Relaxed surfaces of Fe3Co4Ge2 (P-3m1)

Miller indices refer to the conventional cell with roughly a = 4.0 Å, c = 7.5 Å. A slab's termination, or an adsorbate's site, needn't be the most stable one. Unless it was free, the lattice is the bulk crystal's, which may come from another functional.

A (01-13) slab with O added as an adsorbate (Co40Fe30Ge20O, net moment 136.2 μB), relaxed in RPBE with the first 54 atoms held:
91
Lattice="8.1415 0 0 -2.0354 13.0039 0 0 0 22.3972" pbc="T T F"
Ge 2.035 4.435 5.64
Ge 6.106 4.435 5.64
Ge 2.035 10.143 5.676
Ge 6.106 10.143 5.676
Fe 2.035 7.255 5.846
Fe 6.106 7.255 5.846
Fe 2.035 1.622 5.855
Fe 6.106 1.622 5.855
Co 0 2.992 5.943
Co 4.071 2.992 5.943
Co 0 5.791 5.94
Co 4.071 5.791 5.94
Fe -2.035 13.002 5.887
Fe 2.035 13.002 5.887
Co 0 8.733 5.963
Co 4.071 8.733 5.963
Co 0 11.57 5.97
Co 4.071 11.57 5.97
Ge 2.035 0.02 7.884
Ge 6.106 0.02 7.884
Co 0 1.456 7.891
Co 4.071 1.456 7.891
Fe 2.035 2.935 7.891
Fe 6.106 2.935 7.891
Fe 0 4.381 7.92
Fe 4.071 4.381 7.92
Co 2.035 5.8 7.882
Co 6.106 5.8 7.882
Ge 0 7.247 7.884
Ge 4.071 7.247 7.884
Co 2.035 8.707 7.873
Co 6.106 8.707 7.873
Fe 0 10.128 7.909
Fe 4.071 10.128 7.909
Co 2.035 11.561 7.922
Co 6.106 11.561 7.922
Fe 0 0 9.949
Fe 4.071 0 9.949
Co 2.035 1.429 9.932
Co 6.106 1.429 9.932
Fe 2.035 7.227 9.911
Fe 6.106 7.227 9.911
Co 0 8.662 9.941
Co 4.071 8.662 9.941
Ge 2.035 10.111 9.94
Ge 6.106 10.111 9.94
Ge 0 2.893 9.957
Ge 4.071 2.893 9.957
Co 2.035 4.342 9.957
Co 6.106 4.342 9.957
Fe 0 5.777 9.986
Fe 4.071 5.777 9.986
Co 0 11.574 9.966
Co 4.071 11.574 9.966
Ge 2.035 0.005 11.967
Co 0.011 1.428 12.007
Co 4.062 1.427 12.008
Fe 2.036 2.886 11.977
Fe 6.106 2.86 11.998
Co -0.007 4.295 12.014
Co 4.077 4.296 12.014
Ge 2.035 5.758 12.003
Ge 6.107 5.759 12.001
Co 0.002 7.2 12.008
Co 4.072 7.199 12.009
Fe 2.042 8.621 11.966
Fe 6.102 8.62 11.967
Fe 0.001 10.056 12.005
Fe 4.071 10.081 12.011
Co 2.013 11.559 12.045
Co 6.128 11.559 12.045
Ge 4.071 12.98 12.021
Co 6.108 1.387 13.939
Co 2.036 4.281 13.92
Co 6.109 4.299 13.925
Co 2.041 7.205 13.947
Co 6.104 7.198 13.947
Co 2.061 9.966 13.949
Co 6.084 9.964 13.95
Co 2.037 1.58 13.959
Fe 0.009 5.748 14.047
Fe 4.065 5.747 14.047
Fe 0.001 11.222 14.14
Fe 4.073 11.397 14.052
Fe -1.961 12.989 14.116
Fe 1.966 12.989 14.117
Ge -0.035 2.902 14.208
Ge 4.109 2.904 14.206
Ge 0.001 8.539 14.246
Ge 4.075 8.538 14.265
O 0.009 12.914 15.005

A (01-13) slab with O added as an adsorbate (Co40Fe30Ge20O, net moment 136.4 μB), relaxed in RPBE with the first 54 atoms held:
91
Lattice="8.1415 0 0 -2.0354 13.0039 0 0 0 22.3972" pbc="T T F"
Ge 2.035 4.435 5.64
Ge 6.106 4.435 5.64
Ge 2.035 10.143 5.676
Ge 6.106 10.143 5.676
Fe 2.035 7.255 5.846
Fe 6.106 7.255 5.846
Fe 2.035 1.622 5.855
Fe 6.106 1.622 5.855
Co 0 2.992 5.943
Co 4.071 2.992 5.943
Co 0 5.791 5.94
Co 4.071 5.791 5.94
Fe -2.035 13.002 5.887
Fe 2.035 13.002 5.887
Co 0 8.733 5.963
Co 4.071 8.733 5.963
Co 0 11.57 5.97
Co 4.071 11.57 5.97
Ge 2.035 0.02 7.884
Ge 6.106 0.02 7.884
Co 0 1.456 7.891
Co 4.071 1.456 7.891
Fe 2.035 2.935 7.891
Fe 6.106 2.935 7.891
Fe 0 4.381 7.92
Fe 4.071 4.381 7.92
Co 2.035 5.8 7.882
Co 6.106 5.8 7.882
Ge 0 7.247 7.884
Ge 4.071 7.247 7.884
Co 2.035 8.707 7.873
Co 6.106 8.707 7.873
Fe 0 10.128 7.909
Fe 4.071 10.128 7.909
Co 2.035 11.561 7.922
Co 6.106 11.561 7.922
Fe 0 0 9.949
Fe 4.071 0 9.949
Co 2.035 1.429 9.932
Co 6.106 1.429 9.932
Fe 2.035 7.227 9.911
Fe 6.106 7.227 9.911
Co 0 8.662 9.941
Co 4.071 8.662 9.941
Ge 2.035 10.111 9.94
Ge 6.106 10.111 9.94
Ge 0 2.893 9.957
Ge 4.071 2.893 9.957
Co 2.035 4.342 9.957
Co 6.106 4.342 9.957
Fe 0 5.777 9.986
Fe 4.071 5.777 9.986
Co 0 11.574 9.966
Co 4.071 11.574 9.966
Co 0.001 1.437 11.978
Co 4.072 1.448 11.981
Fe 2.03 2.876 11.977
Fe 6.112 2.878 11.978
Co 0 4.3 12.017
Co 4.07 4.3 12.016
Ge 2.037 5.753 12.004
Ge 6.105 5.751 12.003
Co -0.004 7.2 12.006
Co 4.077 7.201 12.005
Fe 2.037 8.61 11.966
Fe 6.107 8.634 11.991
Fe 0.005 10.085 12.033
Fe 4.068 10.085 12.032
Co 2.035 11.544 11.982
Co 6.106 11.549 12.026
Ge 0.008 12.985 12.027
Ge 4.064 12.983 12.027
Co 2.022 1.472 13.925
Co 6.123 1.472 13.923
Co 2.033 4.275 13.925
Co 6.11 4.279 13.927
Co 2.038 7.196 13.942
Co 6.109 7.176 13.95
Fe 0.008 5.739 14.047
Fe 4.065 5.74 14.048
Co 2.038 9.854 13.984
Co 6.108 10.041 13.975
Fe 6.108 12.985 14.015
Fe 4.073 0.154 14.074
Fe 0.071 11.393 14.125
Fe 4.004 11.393 14.125
Ge 0.001 2.885 14.226
Ge 4.073 2.89 14.205
Ge -0.031 8.523 14.239
Ge 4.106 8.522 14.24
O 2.046 11.517 15.005
